Relaxed structures: Ag2InBS4

Biaxial strain was applied to Ag2InBS4 in the (001) plane. Positive strain is tensile. The atoms and the rest of the lattice relaxed, so that the only stress is the imposed one.

Ag2InBS4 (I-4), relaxed in WC (GPAW):
{"group": "I-4", "cell": {"a": 5.556, "c": 10.176}, "sites": [["Ag", "2a", 0, 0, 0], ["Ag", "2d", 0, 0.5, 0.75], ["B", "2c", 0, 0.5, 0.25], ["In", "2b", 0, 0, 0.5], ["S", "8g", 0.2043, 0.7044, 0.1444]]}

Ag2InBS4 (I-4), relaxed in r2SCAN+D3(BJ) (our DFT code):
{"group": "I-4", "cell": {"a": 5.63, "c": 10.045}, "sites": [["Ag", "2a", 0, 0, 0], ["Ag", "2d", 0, 0.5, 0.75], ["B", "2c", 0, 0.5, 0.25], ["In", "2b", 0, 0, 0.5], ["S", "8g", 0.2, 0.2954, 0.3564]]}

Ag2InBS4 (I-4), relaxed in rMS-RPBEl (VASP):
{"group": "I-4", "cell": {"a": 5.685, "c": 10.211}, "sites": [["Ag", "2a", 0, 0, 0], ["Ag", "2d", 0, 0.5, 0.75], ["B", "2c", 0, 0.5, 0.25], ["In", "2b", 0, 0, 0.5], ["S", "8g", 0.1992, 0.2964, 0.3562]]}

Ag2InBS4 (I-4), +1% biaxial strain in the (001) plane, relaxed in r2SCAN (our DFT code):
{"group": "I-4", "cell": {"a": 5.716, "c": 9.957}, "sites": [["Ag", "2a", 0, 0, 0], ["Ag", "2d", 0, 0.5, 0.75], ["B", "2c", 0, 0.5, 0.25], ["In", "2b", 0, 0, 0.5], ["S", "8g", 0.1982, 0.296, 0.3567]]}

Ag2InBS4 (I-4), +1% biaxial strain in the (001) plane, relaxed in PBEsol (our DFT code):
{"group": "I-4", "cell": {"a": 5.602, "c": 10.04}, "sites": [["Ag", "2a", 0, 0, 0], ["Ag", "2d", 0, 0.5, 0.75], ["B", "2c", 0, 0.5, 0.25], ["In", "2b", 0, 0, 0.5], ["S", "8g", 0.2037, 0.7042, 0.1442]]}

Ag2InBS4 (I-4), +1% biaxial strain in the (001) plane, relaxed in WC (GPAW):
{"group": "I-4", "cell": {"a": 5.611, "c": 10.027}, "sites": [["Ag", "2a", 0, 0, 0], ["Ag", "2d", 0, 0.5, 0.75], ["B", "2c", 0, 0.5, 0.25], ["In", "2b", 0, 0, 0.5], ["S", "8g", 0.2035, 0.2961, 0.3559]]}

Ag2InBS4 (I-4), +1% biaxial strain in the (001) plane, relaxed in r2SCAN+D3(BJ) (our DFT code):
{"group": "I-4", "cell": {"a": 5.686, "c": 9.894}, "sites": [["Ag", "2a", 0, 0, 0], ["Ag", "2d", 0, 0.5, 0.75], ["B", "2c", 0, 0.5, 0.25], ["In", "2b", 0, 0, 0.5], ["S", "8g", 0.1991, 0.2958, 0.3567]]}

Ag2InBS4 (I-4), +1% biaxial strain in the (001) plane, relaxed in rMS-RPBEl (VASP):
{"group": "I-4", "cell": {"a": 5.741, "c": 10.077}, "sites": [["Ag", "2a", 0, 0, 0], ["Ag", "2d", 0, 0.5, 0.75], ["B", "2c", 0, 0.5, 0.25], ["In", "2b", 0, 0, 0.5], ["S", "8g", 0.1981, 0.297, 0.3565]]}

Ag2InBS4 (I-4), +2% biaxial strain in the (001) plane, relaxed in r2SCAN (our DFT code):
{"group": "I-4", "cell": {"a": 5.773, "c": 9.81}, "sites": [["Ag", "2a", 0, 0, 0], ["Ag", "2d", 0, 0.5, 0.75], ["B", "2c", 0, 0.5, 0.25], ["In", "2b", 0, 0, 0.5], ["S", "8g", 0.1972, 0.2965, 0.3571]]}

Ag2InBS4 (I-4), +2% biaxial strain in the (001) plane, relaxed in PBEsol (our DFT code):
{"group": "I-4", "cell": {"a": 5.658, "c": 9.892}, "sites": [["Ag", "2a", 0, 0, 0], ["Ag", "2d", 0, 0.5, 0.75], ["B", "2c", 0, 0.5, 0.25], ["In", "2b", 0, 0, 0.5], ["S", "8g", 0.2033, 0.7034, 0.1439]]}

Ag2InBS4 (I-4), +2% biaxial strain in the (001) plane, relaxed in WC (GPAW):
{"group": "I-4", "cell": {"a": 5.667, "c": 9.878}, "sites": [["Ag", "2a", 0, 0, 0], ["Ag", "2d", 0, 0.5, 0.75], ["B", "2c", 0, 0.5, 0.25], ["In", "2b", 0, 0, 0.5], ["S", "8g", 0.2027, 0.2965, 0.3562]]}

Ag2InBS4 (I-4), +2% biaxial strain in the (001) plane, relaxed in r2SCAN+D3(BJ) (our DFT code):
{"group": "I-4", "cell": {"a": 5.743, "c": 9.742}, "sites": [["Ag", "2a", 0, 0, 0], ["Ag", "2d", 0, 0.5, 0.75], ["B", "2c", 0, 0.5, 0.25], ["In", "2b", 0, 0, 0.5], ["S", "8g", 0.1982, 0.2963, 0.3571]]}

Ag2InBS4 (I-4), +2% biaxial strain in the (001) plane, relaxed in rMS-RPBEl (VASP):
{"group": "I-4", "cell": {"a": 5.798, "c": 9.94}, "sites": [["Ag", "2a", 0, 0, 0], ["Ag", "2d", 0, 0.5, 0.75], ["B", "2c", 0, 0.5, 0.25], ["In", "2b", 0, 0, 0.5], ["S", "8g", 0.197, 0.2975, 0.3569]]}

Ag2InBS4 (I-4), +3% biaxial strain in the (001) plane, relaxed in r2SCAN (our DFT code):
{"group": "I-4", "cell": {"a": 5.829, "c": 9.66}, "sites": [["Ag", "2a", 0, 0, 0], ["Ag", "2d", 0, 0.5, 0.75], ["B", "2c", 0, 0.5, 0.25], ["In", "2b", 0, 0, 0.5], ["S", "8g", 0.1962, 0.297, 0.3576]]}

Ag2InBS4 (I-4), +3% biaxial strain in the (001) plane, relaxed in PBEsol (our DFT code):
{"group": "I-4", "cell": {"a": 5.713, "c": 9.743}, "sites": [["Ag", "2a", 0, 0, 0], ["Ag", "2d", 0, 0.5, 0.75], ["B", "2c", 0, 0.5, 0.25], ["In", "2b", 0, 0, 0.5], ["S", "8g", 0.2025, 0.2971, 0.3564]]}

Ag2InBS4 (I-4), +3% biaxial strain in the (001) plane, relaxed in WC (GPAW):
{"group": "I-4", "cell": {"a": 5.723, "c": 9.727}, "sites": [["Ag", "2a", 0, 0, 0], ["Ag", "2d", 0, 0.5, 0.75], ["B", "2c", 0, 0.5, 0.25], ["In", "2b", 0, 0, 0.5], ["S", "8g", 0.2019, 0.2969, 0.3565]]}

Ag2InBS4 (I-4), +3% biaxial strain in the (001) plane, relaxed in r2SCAN+D3(BJ) (our DFT code):
{"group": "I-4", "cell": {"a": 5.799, "c": 9.588}, "sites": [["Ag", "2a", 0, 0, 0], ["Ag", "2d", 0, 0.5, 0.75], ["B", "2c", 0, 0.5, 0.25], ["In", "2b", 0, 0, 0.5], ["S", "8g", 0.1973, 0.2968, 0.3575]]}

Ag2InBS4 (I-4), +3% biaxial strain in the (001) plane, relaxed in rMS-RPBEl (VASP):
{"group": "I-4", "cell": {"a": 5.855, "c": 9.8}, "sites": [["Ag", "2a", 0, 0, 0], ["Ag", "2d", 0, 0.5, 0.75], ["B", "2c", 0, 0.5, 0.25], ["In", "2b", 0, 0, 0.5], ["S", "8g", 0.1958, 0.2981, 0.3574]]}

Ag2InBS4 (I-4), +3% biaxial strain in the (001) plane, other dimensions held, relaxed in r2SCAN (our DFT code):
{"group": "I-4", "cell": {"a": 5.829, "c": 10.104}, "sites": [["Ag", "2a", 0, 0, 0], ["Ag", "2d", 0, 0.5, 0.75], ["B", "2c", 0, 0.5, 0.25], ["In", "2b", 0, 0, 0.5], ["S", "8g", 0.1946, 0.2965, 0.3569]]}

Ag2InBS4 (I-4), +3% biaxial strain in the (001) plane, other dimensions held, relaxed in PBEsol (our DFT code):
{"group": "I-4", "cell": {"a": 5.713, "c": 10.186}, "sites": [["Ag", "2a", 0, 0, 0], ["Ag", "2d", 0, 0.5, 0.75], ["B", "2c", 0, 0.5, 0.25], ["In", "2b", 0, 0, 0.5], ["S", "8g", 0.2013, 0.297, 0.356]]}

Ag2InBS4 (I-4), +3% biaxial strain in the (001) plane, other dimensions held, relaxed in WC (GPAW):
{"group": "I-4", "cell": {"a": 5.723, "c": 10.175}, "sites": [["Ag", "2a", 0, 0, 0], ["Ag", "2d", 0, 0.5, 0.75], ["B", "2c", 0, 0.5, 0.25], ["In", "2b", 0, 0, 0.5], ["S", "8g", 0.2007, 0.2968, 0.356]]}

Ag2InBS4 (I-4), +3% biaxial strain in the (001) plane, other dimensions held, relaxed in r2SCAN+D3(BJ) (our DFT code):
{"group": "I-4", "cell": {"a": 5.799, "c": 10.044}, "sites": [["Ag", "2a", 0, 0, 0], ["Ag", "2d", 0, 0.5, 0.75], ["B", "2c", 0, 0.5, 0.25], ["In", "2b", 0, 0, 0.5], ["S", "8g", 0.1957, 0.2963, 0.3569]]}

Ag2InBS4 (I-4), +3% biaxial strain in the (001) plane, other dimensions held, relaxed in rMS-RPBEl (VASP):
{"group": "I-4", "cell": {"a": 5.855, "c": 10.213}, "sites": [["Ag", "2a", 0, 0, 0], ["Ag", "2d", 0, 0.5, 0.75], ["B", "2c", 0, 0.5, 0.25], ["In", "2b", 0, 0, 0.5], ["S", "8g", 0.1942, 0.2975, 0.3567]]}
